Relaxed structures: F-43m GaAs(110) on Fm-3m PbTe(110)

4 cells of GaAs(110) on 3 of PbTe(110), with [1-10] along [1-1-2]; the film is strained by −0.2% and −0.2% in the plane and +0.2% along its normal. The learned potential PET-MAD placed the film on the substrate, for up to three pairs of terminations. DFT then relaxed up to 6 Å on each side of the interface, with the rest of the substrate held and the rest of the film rigid, and the same atoms of each slab alone.

The interface (48 As, 48 Ga, 30 Pb and 30 Te atoms), relaxed in r2SCAN+rVV10:
156
Lattice="4.6017 6.5078 0 -9.2034 6.5078 0 0 0 60.48" pbc="T T F"
Te -6.905 6.439 7.49
Te -2.303 6.439 7.49
Te 2.298 6.439 7.49
Pb -2.302 3.416 7.667
Pb 2.299 3.416 7.667
Pb -2.302 9.924 7.667
Pb -4.602 6.506 9.597
Pb 0 6.506 9.597
Pb 4.601 6.506 9.597
Te -0.003 3.228 9.72
Te -4.604 9.736 9.72
Te -0.003 9.736 9.72
Pb -2.301 3.254 12.131
Pb 2.301 3.254 12.131
Te -6.902 6.508 12.131
Te -2.301 6.508 12.131
Te 2.301 6.508 12.131
Pb -2.301 9.762 12.131
Pb 0 0 14.432
Te -4.602 3.254 14.432
Te 0 3.254 14.432
Pb -4.602 6.508 14.432
Pb 0 6.508 14.432
Te -4.602 9.762 14.432
Pb -2.301 3.254 16.732
Pb 2.301 3.254 16.732
Te -6.902 6.508 16.732
Te -2.301 6.508 16.732
Te 2.301 6.508 16.732
Pb -2.301 9.762 16.732
Pb 0 0 19.033
Te -4.602 3.254 19.033
Te 0 3.254 19.033
Pb -4.602 6.508 19.033
Pb 0 6.508 19.033
Te -4.602 9.762 19.033
Pb -2.301 3.254 21.334
Pb 2.301 3.254 21.334
Te -6.902 6.508 21.334
Te -2.301 6.508 21.334
Te 2.301 6.508 21.334
Pb -2.301 9.762 21.334
Pb 0 0 23.635
Te -4.602 3.254 23.635
Te 0 3.254 23.635
Pb -4.602 6.508 23.635
Pb 0 6.508 23.635
Te -4.602 9.762 23.635
Te 2.243 6.489 25.751
Pb -2.334 9.887 25.818
Te -2.487 6.511 25.946
Pb -6.87 9.729 25.936
Te -6.832 6.547 26.047
Pb -2.364 3.244 26.172
Pb -0.064 6.489 27.942
Te -4.312 9.851 28.092
Pb -4.535 6.772 28.191
Te -0.228 3.078 28.449
Te -0.077 9.724 28.406
Pb 3.517 6.573 28.699
As -1.506 6.32 30.575
Ga -1.417 3.912 30.728
Ga 1.037 6.816 30.677
As -6.434 9.583 30.672
As -3.63 2.81 30.789
As -8.437 6.189 30.814
Ga -4.129 10.284 30.916
Ga -6.361 7.29 31.256
Ga -4.977 3.74 32.66
Ga -2.532 6.978 32.692
As -2.665 9.408 32.676
Ga -0.375 0.478 32.822
As -0.415 2.928 32.775
As 1.948 6.131 32.838
As -4.867 6.18 32.762
Ga 1.899 3.685 32.856
As -3.854 2.934 34.726
Ga -3.782 10.229 34.74
Ga -1.544 3.729 34.774
As -8.39 6.168 34.786
As -1.511 6.171 34.765
Ga -6.085 6.974 34.78
Ga 0.782 6.997 34.784
As -6.089 9.409 34.801
Ga -0.357 0.471 36.77
As -0.358 2.913 36.77
Ga -4.958 3.725 36.77
Ga 1.944 3.725 36.77
As -4.96 6.167 36.77
As 1.943 6.167 36.77
Ga -2.658 6.978 36.77
As -2.659 9.421 36.77
As -3.81 2.913 38.772
Ga -1.507 3.725 38.772
As -8.411 6.167 38.772
As -1.509 6.167 38.772
Ga -6.109 6.979 38.772
Ga 0.794 6.979 38.772
As -6.11 9.421 38.772
Ga -3.808 10.232 38.772
Ga -0.357 0.471 40.774
As -0.358 2.913 40.774
Ga -4.958 3.725 40.774
Ga 1.944 3.725 40.774
As -4.96 6.167 40.774
As 1.943 6.167 40.774
Ga -2.658 6.978 40.774
As -2.659 9.421 40.774
As -3.81 2.913 42.775
Ga -1.507 3.725 42.775
As -8.411 6.167 42.775
As -1.509 6.167 42.775
Ga -6.109 6.979 42.775
Ga 0.794 6.979 42.775
As -6.11 9.421 42.775
Ga -3.808 10.232 42.775
Ga -0.357 0.471 44.777
As -0.358 2.913 44.777
Ga -4.958 3.725 44.777
Ga 1.944 3.725 44.777
As -4.96 6.167 44.777
As 1.943 6.167 44.777
Ga -2.658 6.978 44.777
As -2.659 9.421 44.777
As -3.81 2.913 46.778
Ga -1.507 3.725 46.779
As -8.411 6.167 46.778
As -1.509 6.167 46.778
Ga -6.109 6.979 46.779
Ga 0.794 6.979 46.779
As -6.11 9.421 46.778
Ga -3.808 10.232 46.779
Ga -0.369 0.48 48.762
As -0.379 2.928 48.795
Ga -4.97 3.734 48.762
Ga 1.932 3.734 48.762
As -4.981 6.181 48.795
As 1.922 6.181 48.795
Ga -2.67 6.988 48.762
As -2.68 9.435 48.795
As -3.802 2.908 50.761
As -8.404 6.162 50.761
As -1.502 6.162 50.761
As -6.103 9.416 50.761
Ga -1.494 3.717 50.865
Ga -6.096 6.971 50.865
Ga 0.806 6.971 50.865
Ga -3.795 10.225 50.865
Ga -0.695 0.703 52.344
Ga -5.296 3.957 52.344
Ga 1.606 3.957 52.344
Ga -2.996 7.211 52.344
As -0.514 3.018 53.022
As -5.116 6.271 53.022
As 1.786 6.271 53.022
As -2.815 9.525 53.022

The strained slab of F-43m GaAs(110) alone (48 As and 48 Ga atoms), relaxed in r2SCAN+rVV10:
96
Lattice="4.6017 6.5078 0 -9.2034 6.5078 0 0 0 35.84" pbc="T T F"
As -4.016 3.05 6.669
As -8.617 6.304 6.669
As -1.715 6.304 6.669
As -6.317 9.557 6.669
Ga -1.899 3.993 7.352
Ga -6.501 7.247 7.351
Ga 0.402 7.247 7.352
Ga -4.2 10.501 7.352
Ga -0.397 0.492 8.826
Ga -4.999 3.746 8.826
Ga 1.903 3.746 8.826
Ga -2.698 7 8.826
As -0.408 2.94 8.931
As -5.01 6.194 8.931
As 1.893 6.194 8.931
As -2.709 9.448 8.931
As -3.886 2.959 10.894
Ga -1.575 3.765 10.935
As -8.488 6.213 10.894
As -1.585 6.213 10.894
Ga -6.177 7.019 10.935
Ga 0.726 7.019 10.935
As -6.187 9.467 10.893
Ga -3.876 10.273 10.935
Ga -0.414 0.504 12.916
As -0.415 2.946 12.916
Ga -5.015 3.758 12.916
Ga 1.887 3.758 12.916
As -5.017 6.2 12.916
As 1.886 6.2 12.916
Ga -2.715 7.012 12.916
As -2.716 9.454 12.916
As -3.867 2.947 14.918
Ga -1.564 3.758 14.918
As -8.468 6.2 14.918
As -1.566 6.2 14.918
Ga -6.166 7.012 14.918
Ga 0.737 7.012 14.918
As -6.167 9.454 14.918
Ga -3.865 10.265 14.918
Ga -0.414 0.504 16.919
As -0.415 2.946 16.919
Ga -5.015 3.758 16.919
Ga 1.887 3.758 16.919
As -5.017 6.2 16.919
As 1.886 6.2 16.919
Ga -2.715 7.012 16.919
As -2.716 9.454 16.919
As -3.867 2.947 18.921
Ga -1.564 3.758 18.921
As -8.468 6.2 18.921
As -1.566 6.2 18.921
Ga -6.166 7.012 18.921
Ga 0.737 7.012 18.921
As -6.167 9.454 18.921
Ga -3.865 10.265 18.921
Ga -0.414 0.504 20.923
As -0.415 2.946 20.923
Ga -5.015 3.758 20.923
Ga 1.887 3.758 20.923
As -5.017 6.2 20.923
As 1.886 6.2 20.923
Ga -2.715 7.012 20.923
As -2.716 9.454 20.923
As -3.867 2.947 22.924
Ga -1.564 3.758 22.924
As -8.468 6.2 22.924
As -1.566 6.2 22.924
Ga -6.166 7.012 22.924
Ga 0.737 7.012 22.924
As -6.167 9.454 22.924
Ga -3.865 10.265 22.924
Ga -0.426 0.513 24.908
As -0.436 2.961 24.941
Ga -5.027 3.767 24.908
Ga 1.875 3.767 24.908
As -5.037 6.214 24.941
As 1.865 6.214 24.941
Ga -2.727 7.021 24.908
As -2.737 9.468 24.941
As -3.859 2.941 26.907
As -8.461 6.195 26.907
As -1.559 6.195 26.907
As -6.16 9.449 26.907
Ga -1.551 3.751 27.011
Ga -6.153 7.004 27.011
Ga 0.749 7.004 27.011
Ga -3.852 10.258 27.011
Ga -0.752 0.736 28.49
Ga -5.354 3.99 28.49
Ga 1.549 3.99 28.49
Ga -3.053 7.244 28.49
As -0.571 3.051 29.168
As -5.173 6.304 29.168
As 1.729 6.304 29.168
As -2.872 9.558 29.168
